Relaxed structures from a DFT study of atomic H adsorbed on W(110)

They can include metastable forms and reference structures, such as a clean host or a free molecule. Learned potentials proposed many of the starting structures, and made any amorphous part.

A slab (HW64), relaxed in rev-vdW-DF2 with the first 32 atoms held:
65
Lattice="10.9878 0 0 -3.6626 10.3594 0 0 0 20" pbc="T T F"
W 0 0 6
W 2.747 0 6
W 5.494 0 6
W 8.241 0 6
W -0.916 2.59 6
W 1.831 2.59 6
W 4.578 2.59 6
W 7.325 2.59 6
W -1.831 5.18 6
W 0.916 5.18 6
W 3.663 5.18 6
W 6.41 5.18 6
W -2.747 7.769 6
W 0 7.769 6
W 2.747 7.769 6
W 5.494 7.769 6
W 0.916 1.295 8.243
W 3.663 1.295 8.243
W 6.41 1.295 8.243
W 9.156 1.295 8.243
W 0 3.885 8.243
W 2.747 3.885 8.243
W 5.494 3.885 8.243
W 8.241 3.885 8.243
W -0.916 6.475 8.243
W 1.831 6.475 8.243
W 4.578 6.475 8.243
W 7.325 6.475 8.243
W -1.831 9.064 8.243
W 0.916 9.064 8.243
W 3.663 9.064 8.243
W 6.41 9.064 8.243
W -0.916 2.591 10.489
W 1.834 2.588 10.493
W 4.582 2.588 10.489
W 7.326 2.589 10.489
W -1.831 5.179 10.488
W 0.915 5.179 10.49
W 3.667 5.177 10.487
W 6.412 5.178 10.489
W -2.745 7.768 10.489
W 0.001 7.768 10.489
W 2.749 7.767 10.489
W 5.495 7.768 10.491
W -3.659 10.355 10.487
W -0.913 10.356 10.489
W 1.834 10.357 10.489
W 4.581 10.357 10.489
W 0.929 1.279 12.675
W 3.689 1.275 12.655
W 6.419 1.289 12.66
W 9.155 1.298 12.654
W -0.015 3.895 12.665
W 2.765 3.876 12.675
W 5.494 3.873 12.66
W 8.246 3.884 12.659
W -0.914 6.469 12.659
W 1.827 6.474 12.654
W 4.577 6.462 12.653
W 7.327 6.473 12.657
W -1.821 9.067 12.66
W 0.924 9.056 12.66
W 3.67 9.059 12.658
W 6.42 9.069 12.653
H 1.273 2.983 13.763

A slab (HW64), relaxed in rev-vdW-DF2 with the first 32 atoms held:
65
Lattice="10.9878 0 0 -3.6626 10.3594 0 0 0 20" pbc="T T F"
W 0 0 6
W 2.747 0 6
W 5.494 0 6
W 8.241 0 6
W -0.916 2.59 6
W 1.831 2.59 6
W 4.578 2.59 6
W 7.325 2.59 6
W -1.831 5.18 6
W 0.916 5.18 6
W 3.663 5.18 6
W 6.41 5.18 6
W -2.747 7.769 6
W 0 7.769 6
W 2.747 7.769 6
W 5.494 7.769 6
W 0.916 1.295 8.243
W 3.663 1.295 8.243
W 6.41 1.295 8.243
W 9.156 1.295 8.243
W 0 3.885 8.243
W 2.747 3.885 8.243
W 5.494 3.885 8.243
W 8.241 3.885 8.243
W -0.916 6.475 8.243
W 1.831 6.475 8.243
W 4.578 6.475 8.243
W 7.325 6.475 8.243
W -1.831 9.064 8.243
W 0.916 9.064 8.243
W 3.663 9.064 8.243
W 6.41 9.064 8.243
W 2.746 -0.001 10.488
W 5.492 0 10.489
W 10.983 0 10.491
W 1.833 2.588 10.484
W 4.577 2.592 10.484
W 7.327 2.589 10.495
W 10.071 2.591 10.495
W 0.917 5.179 10.489
W 3.663 5.18 10.489
W 6.414 5.18 10.491
W 9.152 5.187 10.485
W 0.001 7.77 10.491
W 2.746 7.769 10.491
W 5.496 7.768 10.49
W 8.239 7.771 10.49
W 4.583 10.352 10.485
W 6.38 1.286 12.644
W 0.03 3.894 12.644
W 0.925 1.302 12.655
W 3.659 1.296 12.657
W 9.175 1.313 12.693
W 2.751 3.883 12.657
W 5.485 3.877 12.655
W 8.222 3.866 12.693
W -0.926 6.474 12.651
W 1.831 6.478 12.658
W 4.577 6.474 12.656
W 7.324 6.461 12.658
W -1.83 9.065 12.656
W 0.916 9.061 12.658
W 3.673 9.066 12.651
W 6.411 9.078 12.658
H 8.719 2.6 14.013
